Relaxed structures: I4/mcm RbN3(112) on Pnma CaZrO3(010)

2 cells of RbN3(112) on 3 of CaZrO3(010), with [11-1] along [001]; the film is strained by −2.2% and −3.1% in the plane and +2.1% along its normal. The learned potential PET-MAD placed the film on the substrate, for up to three pairs of terminations. DFT then relaxed up to 6 Å on each side of the interface, with the rest of the substrate held and the rest of the film rigid, and the same atoms of each slab alone.

The interface (30 Ca, 84 N, 90 O, 28 Rb and 30 Zr atoms), relaxed in r2SCAN+rVV10:
262
Lattice="5.572 0 0 0 17.2966 0 0 0 53.76" pbc="T T F"
O 3.321 2.58 7.327
O 5.037 5.459 7.327
O 3.321 8.345 7.327
O 5.037 11.225 7.327
O 3.321 14.111 7.327
O 5.037 16.99 7.327
Ca 2.929 0.346 7.506
Ca 5.432 3.229 7.507
Ca 2.929 6.112 7.506
Ca 5.432 8.995 7.507
Ca 2.929 11.877 7.506
Ca 5.432 14.76 7.507
O 1.045 1.763 8.847
O 1.741 4.645 8.845
O 1.045 7.529 8.847
O 1.741 10.41 8.845
O 1.045 13.294 8.847
O 1.741 16.176 8.845
Zr 0.021 0.01 9.263
Zr 2.767 2.892 9.263
Zr 0.021 5.776 9.263
Zr 2.767 8.657 9.263
Zr 0.021 11.541 9.263
Zr 2.767 14.423 9.263
O 3.823 1.065 9.686
O 4.538 3.946 9.683
O 3.823 6.83 9.686
O 4.538 9.712 9.683
O 3.823 12.596 9.686
O 4.538 15.477 9.683
O 0.596 0.247 11.305
Ca 5.514 2.579 11.311
O 2.19 3.131 11.305
Ca 2.843 5.461 11.311
O 0.596 6.013 11.305
Ca 5.514 8.345 11.311
O 2.19 8.896 11.305
Ca 2.843 11.227 11.311
O 0.596 11.778 11.305
Ca 5.514 14.11 11.311
O 2.19 14.662 11.305
Ca 2.843 16.992 11.311
O 3.882 1.151 12.835
O 4.475 4.034 12.835
O 3.882 6.916 12.835
O 4.475 9.799 12.835
O 3.882 12.682 12.835
O 4.475 15.565 12.835
Zr 0 0 13.289
Zr 2.786 2.883 13.289
Zr 0 5.766 13.289
Zr 2.786 8.648 13.289
Zr 0 11.531 13.289
Zr 2.786 14.414 13.289
O 1.096 1.732 13.743
O 1.69 4.615 13.743
O 1.096 7.497 13.743
O 1.69 10.38 13.743
O 1.096 13.263 13.743
O 1.69 16.146 13.743
Ca 2.711 0.302 15.289
O 3.383 2.644 15.289
Ca 0.075 3.185 15.289
O 4.975 5.527 15.289
Ca 2.711 6.067 15.289
O 3.383 8.409 15.289
Ca 0.075 8.95 15.289
O 4.975 11.292 15.289
Ca 2.711 11.833 15.289
O 3.383 14.175 15.289
Ca 0.075 14.716 15.289
O 4.975 17.058 15.289
O 1.096 1.732 16.834
O 1.69 4.615 16.834
O 1.096 7.497 16.834
O 1.69 10.38 16.834
O 1.096 13.263 16.834
O 1.69 16.146 16.834
Zr 0 0 17.288
Zr 2.786 2.883 17.288
Zr 0 5.766 17.288
Zr 2.786 8.648 17.288
Zr 0 11.531 17.288
Zr 2.786 14.414 17.288
O 3.882 1.151 17.743
O 4.475 4.034 17.743
O 3.882 6.916 17.743
O 4.475 9.799 17.743
O 3.882 12.682 17.743
O 4.475 15.565 17.743
O 0.597 0.239 19.288
Ca 5.497 2.581 19.288
O 2.189 3.122 19.288
Ca 2.861 5.464 19.288
O 0.597 6.004 19.288
Ca 5.497 8.346 19.288
O 2.189 8.887 19.288
Ca 2.861 11.229 19.288
O 0.597 11.77 19.288
Ca 5.497 14.112 19.288
O 2.189 14.653 19.288
Ca 2.861 16.995 19.288
O 3.904 1.17 20.81
O 4.442 4.063 20.793
O 3.897 6.937 20.794
O 4.455 9.819 20.811
O 3.915 12.71 20.795
O 4.46 15.586 20.793
Zr 2.786 2.872 21.28
Zr 5.562 5.756 21.268
Zr 2.783 8.636 21.274
Zr -0.001 11.521 21.284
Zr 2.797 14.404 21.27
Zr 0.005 17.283 21.271
O 1.656 4.596 21.747
O 1.106 7.483 21.747
O 1.128 13.245 21.746
O 1.682 16.133 21.745
O 1.107 1.715 21.759
O 1.678 10.363 21.758
O 3.408 2.686 23.281
O 4.925 5.555 23.286
Ca 2.633 6.018 23.331
O 3.424 8.389 23.282
O 4.954 11.335 23.289
O 3.434 14.201 23.286
Ca 0.153 14.656 23.336
O 4.938 17.035 23.282
Ca 2.662 0.285 23.362
Ca 0.132 3.14 23.385
Ca 0.127 8.937 23.364
Ca 2.656 11.789 23.381
O 1.217 1.578 24.788
O 1.572 4.487 24.788
O 1.217 7.348 24.756
O 1.576 10.229 24.785
O 1.223 13.128 24.785
O 1.574 16.001 24.755
Zr 5.502 0.003 25.188
Zr 2.867 2.92 25.233
Zr 5.487 5.805 25.193
Zr 2.859 8.662 25.195
Zr 5.496 11.568 25.25
Zr 2.872 14.448 25.202
O 3.926 1.169 25.627
O 4.44 9.815 25.644
O 4.456 4.071 25.715
O 3.917 12.729 25.73
O 3.934 6.95 25.799
O 4.432 15.6 25.798
N 2.11 2.936 27.489
N 0.656 11.579 27.513
N 1.385 7.343 27.637
N 1.896 8.398 27.569
N 1.912 14.85 27.569
N 1.413 15.909 27.639
N 0.859 6.293 27.695
N 0.902 16.968 27.697
Rb 3.725 5.224 28.124
N 1.152 2.937 28.171
N 1.608 11.568 28.204
Rb 4.624 13.913 28.161
Rb 3.783 0.69 28.253
Rb 4.606 9.232 28.27
N 0.235 2.938 28.896
N 2.521 11.556 28.935
N 3.38 7.199 30.355
N 3.39 15.962 30.37
Rb 1.325 0.814 30.944
Rb 1.316 5.07 30.917
Rb 1.735 13.709 31.012
N 4.297 7.247 31.088
Rb 1.736 9.461 31.05
N 4.529 10.422 31.09
N 4.529 11.598 31.077
N 4.529 12.773 31.067
N 4.31 15.923 31.101
N 4.054 1.774 31.217
N 4.052 2.95 31.217
N 4.051 4.126 31.209
N 5.223 7.3 31.814
N 5.238 15.879 31.824
N 1.218 2.944 33.124
N 1.218 11.593 33.124
Rb 4.875 0.785 33.917
N 2.092 2.945 33.919
Rb 4.882 5.104 33.922
N 2.098 6.101 33.901
N 2.092 7.269 33.919
N 2.086 8.436 33.937
Rb 4.875 9.433 33.917
N 2.092 11.593 33.919
Rb 4.882 13.753 33.922
N 2.098 14.75 33.901
N 2.092 15.917 33.919
N 2.086 17.085 33.937
N 2.966 2.945 34.714
N 2.966 11.594 34.714
N 4.511 7.269 36.011
N 4.511 15.917 36.011
Rb 2.603 0.78 36.809
N 5.391 1.777 36.788
N 5.386 2.945 36.806
N 5.379 4.112 36.824
Rb 2.597 5.109 36.803
N 5.385 7.269 36.806
Rb 2.603 9.429 36.809
N 5.391 10.426 36.788
N 5.386 11.593 36.806
N 5.379 12.761 36.824
Rb 2.597 13.757 36.803
N 5.385 15.917 36.806
N 0.688 7.269 37.601
N 0.688 15.918 37.601
N 2.233 2.944 38.897
N 2.233 11.593 38.897
Rb 0.318 0.785 39.69
N 3.107 2.945 39.693
Rb 0.325 5.104 39.695
N 3.113 6.101 39.675
N 3.107 7.269 39.693
N 3.101 8.436 39.71
Rb 0.318 9.433 39.69
N 3.107 11.593 39.693
Rb 0.325 13.753 39.695
N 3.113 14.75 39.675
N 3.107 15.917 39.693
N 3.101 17.085 39.71
N 3.982 2.945 40.488
N 3.982 11.594 40.488
N 0.005 7.275 41.808
N 0.005 15.924 41.808
Rb 3.58 0.777 42.598
Rb 3.574 5.123 42.584
Rb 3.58 9.425 42.598
Rb 3.574 13.772 42.584
N 0.794 1.771 42.654
N 0.789 2.946 42.665
N 0.785 4.121 42.67
N 0.791 7.277 42.68
N 0.794 10.419 42.654
N 0.789 11.594 42.665
N 0.785 12.769 42.67
N 0.791 15.925 42.68
N 1.582 7.277 43.551
N 1.582 15.925 43.551
N 3.205 2.956 44.714
N 3.205 11.604 44.714
N 4.138 2.96 45.438
N 4.145 6.104 45.393
N 4.143 7.279 45.411
N 4.138 8.455 45.434
N 4.138 11.608 45.438
N 4.145 14.752 45.393
N 4.143 15.928 45.411
N 4.138 17.103 45.434
Rb 1.334 0.84 45.564
Rb 1.343 5.07 45.567
Rb 1.334 9.488 45.564
Rb 1.343 13.718 45.567
N 5.057 2.961 46.158
N 5.057 11.61 46.158

The strained slab of I4/mcm RbN3(112) alone (84 N and 28 Rb atoms), relaxed in r2SCAN+rVV10:
112
Lattice="5.572 0 0 0 17.2966 0 0 0 32" pbc="T T F"
N 0.032 3.013 6.646
N 0.032 11.661 6.645
Rb 3.766 0.894 7.264
Rb 3.767 5.132 7.267
Rb 3.765 9.543 7.265
Rb 3.767 13.779 7.268
N 0.947 3.013 7.375
N 0.957 6.16 7.396
N 0.955 7.338 7.399
N 0.955 8.516 7.399
N 0.946 11.661 7.375
N 0.956 14.808 7.396
N 0.955 15.986 7.399
N 0.956 17.164 7.398
N 1.876 3.012 8.108
N 1.874 11.661 8.109
N 3.513 7.339 9.277
N 3.512 15.987 9.277
N 4.311 7.34 10.142
N 4.311 15.988 10.142
Rb 1.526 0.836 10.211
N 4.312 1.837 10.161
N 4.311 3.014 10.162
N 4.311 4.19 10.163
Rb 1.524 5.192 10.206
Rb 1.526 9.484 10.212
N 4.311 10.485 10.161
N 4.31 11.662 10.163
N 4.31 12.839 10.164
Rb 1.524 13.841 10.207
N 5.106 7.34 11.008
N 5.106 15.989 11.008
N 1.133 3.018 12.308
N 1.133 11.667 12.308
Rb 4.791 0.859 13.101
N 2.007 3.019 13.104
Rb 4.798 5.178 13.107
N 2.013 6.175 13.086
N 2.008 7.343 13.104
N 2.002 8.51 13.121
Rb 4.791 9.507 13.101
N 2.007 11.667 13.104
Rb 4.798 13.827 13.107
N 2.013 14.824 13.086
N 2.008 15.991 13.104
N 2.002 17.159 13.121
N 2.882 3.019 13.899
N 2.882 11.668 13.899
N 4.427 7.342 15.195
N 4.427 15.991 15.195
Rb 2.519 0.854 15.993
N 5.307 1.851 15.972
N 5.301 3.019 15.991
N 5.295 4.186 16.008
Rb 2.512 5.183 15.988
N 5.301 7.343 15.99
Rb 2.519 9.502 15.993
N 5.307 10.5 15.972
N 5.301 11.667 15.991
N 5.295 12.835 16.008
Rb 2.512 13.831 15.988
N 5.301 15.991 15.99
N 0.604 7.343 16.786
N 0.604 15.992 16.786
N 2.149 3.018 18.082
N 2.149 11.667 18.082
Rb 0.234 0.859 18.874
N 3.023 3.019 18.877
Rb 0.241 5.178 18.88
N 3.029 6.175 18.859
N 3.023 7.343 18.877
N 3.017 8.51 18.895
Rb 0.234 9.507 18.874
N 3.023 11.667 18.877
Rb 0.241 13.827 18.88
N 3.029 14.824 18.859
N 3.023 15.991 18.877
N 3.017 17.159 18.895
N 3.897 3.019 19.672
N 3.897 11.668 19.672
N 5.493 7.349 20.992
N 5.493 15.997 20.992
Rb 3.496 0.851 21.782
N 0.709 1.845 21.838
N 0.705 3.019 21.849
Rb 3.489 5.197 21.769
Rb 3.496 9.499 21.782
N 0.709 10.493 21.838
N 0.705 11.668 21.849
Rb 3.489 13.846 21.769
N 0.701 4.195 21.854
N 0.707 7.351 21.865
N 0.701 12.843 21.854
N 0.707 15.999 21.865
N 1.497 7.35 22.735
N 1.497 15.999 22.735
N 3.121 3.03 23.899
N 3.121 11.678 23.899
N 4.054 3.034 24.623
N 4.061 6.178 24.578
N 4.059 7.353 24.596
N 4.054 8.529 24.618
N 4.054 11.682 24.623
N 4.061 14.826 24.578
N 4.059 16.002 24.596
N 4.054 17.177 24.618
Rb 1.25 0.914 24.749
Rb 1.25 9.562 24.749
Rb 1.259 5.144 24.751
Rb 1.259 13.792 24.751
N 4.973 3.035 25.343
N 4.973 11.683 25.343

The interface (30 Ca, 84 N, 90 O, 28 Rb and 30 Zr atoms), relaxed in r2SCAN+rVV10:
262
Lattice="5.572 0 0 0 17.2966 0 0 0 53.76" pbc="T T F"
O 3.847 1.101 7.216
O 4.512 3.982 7.214
O 3.847 6.866 7.216
O 4.512 9.748 7.214
O 3.847 12.632 7.216
O 4.512 15.514 7.214
Zr 5.446 0.007 7.639
Zr 2.91 2.891 7.639
Zr 5.446 5.772 7.639
Zr 2.91 8.656 7.639
Zr 5.446 11.538 7.639
Zr 2.91 14.422 7.639
O 1.19 1.575 7.995
O 1.596 4.459 7.995
O 1.19 7.341 7.995
O 1.596 10.224 7.995
O 1.19 13.107 7.995
O 1.596 15.99 7.995
Ca 2.647 0.253 9.434
Ca 0.138 3.136 9.435
Ca 2.647 6.018 9.434
Ca 0.138 8.901 9.435
Ca 2.647 11.784 9.434
Ca 0.138 14.667 9.435
O 3.409 2.646 9.551
O 4.949 5.529 9.551
O 3.409 8.411 9.551
O 4.949 11.294 9.551
O 3.409 14.177 9.551
O 4.949 17.06 9.551
O 1.104 1.714 11.075
O 1.682 4.597 11.074
O 1.104 7.48 11.075
O 1.682 10.362 11.074
O 1.104 13.245 11.075
O 1.682 16.128 11.074
Zr 2.782 2.864 11.558
Zr 0.004 5.747 11.559
Zr 2.782 8.63 11.558
Zr 0.004 11.513 11.559
Zr 2.782 14.395 11.558
Zr 0.004 17.278 11.559
O 3.882 1.151 12.003
O 4.475 4.034 12.003
O 3.882 6.916 12.003
O 4.475 9.799 12.003
O 3.882 12.682 12.003
O 4.475 15.565 12.003
O 0.597 0.239 13.548
Ca 5.497 2.581 13.548
O 2.189 3.122 13.548
Ca 2.861 5.464 13.548
O 0.597 6.004 13.548
Ca 5.497 8.346 13.548
O 2.189 8.887 13.548
Ca 2.861 11.229 13.548
O 0.597 11.77 13.548
Ca 5.497 14.112 13.548
O 2.189 14.653 13.548
Ca 2.861 16.995 13.548
O 3.882 1.151 15.094
O 4.475 4.034 15.094
O 3.882 6.916 15.094
O 4.475 9.799 15.094
O 3.882 12.682 15.094
O 4.475 15.565 15.094
Zr 0 0 15.548
Zr 2.786 2.883 15.548
Zr 0 5.766 15.548
Zr 2.786 8.648 15.548
Zr 0 11.531 15.548
Zr 2.786 14.414 15.548
O 1.096 1.732 16.002
O 1.69 4.615 16.002
O 1.096 7.497 16.002
O 1.69 10.38 16.002
O 1.096 13.263 16.002
O 1.69 16.146 16.002
Ca 2.711 0.302 17.547
O 3.383 2.644 17.547
Ca 0.075 3.185 17.547
O 4.975 5.527 17.547
Ca 2.711 6.067 17.547
O 3.383 8.409 17.547
Ca 0.075 8.95 17.547
O 4.975 11.292 17.547
Ca 2.711 11.833 17.547
O 3.383 14.175 17.547
Ca 0.075 14.716 17.547
O 4.975 17.058 17.547
O 1.096 1.732 19.093
O 1.69 4.615 19.093
O 1.096 7.497 19.093
O 1.69 10.38 19.093
O 1.096 13.263 19.093
O 1.69 16.146 19.093
Zr 0 0 19.547
Zr 2.786 2.883 19.547
Zr 0 5.766 19.547
Zr 2.786 8.648 19.547
Zr 0 11.531 19.547
Zr 2.786 14.414 19.547
O 3.882 1.151 20.001
O 4.475 4.034 20.001
O 3.882 6.916 20.001
O 4.475 9.799 20.001
O 3.882 12.682 20.001
O 4.475 15.565 20.001
O 0.596 0.241 21.535
Ca 5.518 2.575 21.515
O 2.195 3.134 21.543
Ca 2.841 5.468 21.502
O 0.595 6.007 21.541
Ca 5.525 8.348 21.51
O 2.202 8.887 21.543
Ca 2.849 11.22 21.517
O 0.597 11.771 21.544
Ca 5.522 14.108 21.503
O 2.197 14.642 21.54
Ca 2.841 16.987 21.504
O 3.835 1.089 23.093
O 4.537 3.965 23.121
O 3.833 6.838 23.104
O 4.54 9.728 23.115
O 3.841 12.604 23.124
O 4.528 15.49 23.091
Zr 5.557 0.011 23.576
Zr 2.806 2.909 23.575
Zr 5.558 5.788 23.579
Zr 2.816 8.657 23.592
Zr 0.003 11.537 23.583
Zr 2.817 14.421 23.572
O 1.101 1.717 24.01
O 1.687 4.595 24.034
O 1.108 7.477 24.018
O 1.706 10.363 24.026
O 1.117 13.235 24.037
O 1.679 16.111 23.987
Ca 2.835 0.354 25.226
Ca 5.547 3.252 25.318
Ca 2.818 6.117 25.329
Ca 5.545 8.995 25.328
Ca 2.847 11.889 25.317
Ca 0.001 14.773 25.319
O 3.417 2.591 25.506
O 4.977 5.481 25.517
O 3.425 8.318 25.502
O 4.973 11.231 25.517
O 3.408 14.129 25.514
O 4.931 16.963 25.478
N 1.864 0.011 27.347
N 0.841 8.747 27.62
N 2.047 5.439 27.726
N 1.477 4.415 27.791
N 1.977 12.02 27.796
N 1.36 13.02 27.781
N 0.742 14.021 27.773
N 0.891 3.396 27.862
Rb 3.675 15.129 28.092
Rb 3.863 2.145 28.247
Rb 4.711 6.489 28.153
Rb 4.645 10.962 28.288
N 1.747 8.737 28.364
N 1.627 0.069 28.492
N 2.64 8.726 29.127
N 1.429 0.121 29.647
N 3.842 4.352 30.325
N 3.802 13.101 30.376
N 4.65 4.402 31.18
Rb 2.061 6.554 31.184
N 4.863 7.537 31.169
N 4.848 8.713 31.19
N 4.833 9.889 31.213
Rb 2.035 10.883 31.217
N 4.636 13.054 31.204
N 4.505 0.079 31.317
N 4.506 1.256 31.32
Rb 1.782 2.344 31.334
Rb 1.771 15.146 31.317
N 4.505 16.199 31.306
N 5.458 4.46 32.033
N 5.472 12.998 32.03
N 1.533 0.077 33.34
N 1.533 8.725 33.34
N 2.407 0.076 34.135
Rb 5.19 2.237 34.133
N 2.407 4.401 34.135
N 2.413 5.568 34.117
Rb 5.197 6.565 34.138
N 2.407 8.725 34.135
Rb 5.19 10.885 34.133
N 2.407 13.049 34.135
N 2.413 14.216 34.117
Rb 5.197 15.213 34.138
N 2.401 3.233 34.153
N 2.401 11.881 34.153
N 3.281 0.076 34.93
N 3.281 8.724 34.93
N 4.826 4.401 36.226
N 4.826 13.049 36.226
N 0.129 0.076 37.022
N 0.134 1.244 37.004
Rb 2.918 2.241 37.025
N 0.128 4.4 37.022
Rb 2.912 6.561 37.019
N 0.122 7.557 37.039
N 0.129 8.725 37.022
N 0.134 9.892 37.004
Rb 2.918 10.889 37.025
N 0.128 13.049 37.022
Rb 2.912 15.209 37.019
N 0.122 16.206 37.039
N 1.003 4.4 37.817
N 1.003 13.048 37.817
N 2.548 0.077 39.113
N 2.548 8.725 39.113
N 3.422 0.076 39.908
Rb 0.633 2.237 39.906
N 3.416 3.233 39.926
N 3.422 4.401 39.908
N 3.428 5.568 39.89
Rb 0.64 6.565 39.911
N 3.422 8.725 39.908
Rb 0.633 10.885 39.906
N 3.416 11.881 39.926
N 3.422 13.049 39.908
N 3.428 14.216 39.89
Rb 0.64 15.213 39.911
N 4.297 0.076 40.703
N 4.297 8.724 40.703
N 0.32 4.394 42.023
N 0.32 13.043 42.023
Rb 3.895 2.244 42.813
Rb 3.889 6.546 42.8
Rb 3.895 10.893 42.813
Rb 3.889 15.194 42.8
N 1.104 0.076 42.88
N 1.109 1.251 42.87
N 1.106 4.392 42.896
N 1.1 7.549 42.886
N 1.104 8.724 42.88
N 1.109 9.899 42.87
N 1.106 13.041 42.896
N 1.1 16.197 42.886
N 1.897 4.393 43.767
N 1.897 13.041 43.767
N 3.52 0.065 44.93
N 3.52 8.713 44.93
N 4.453 3.215 45.65
N 4.458 4.39 45.627
N 4.46 5.566 45.609
N 4.453 11.863 45.65
N 4.458 13.039 45.627
N 4.46 14.214 45.609
N 4.453 0.061 45.654
N 4.453 8.71 45.654
Rb 1.649 2.181 45.78
Rb 1.658 6.6 45.783
Rb 1.649 10.83 45.78
Rb 1.658 15.248 45.783
N 5.372 0.06 46.374
N 5.372 8.708 46.374
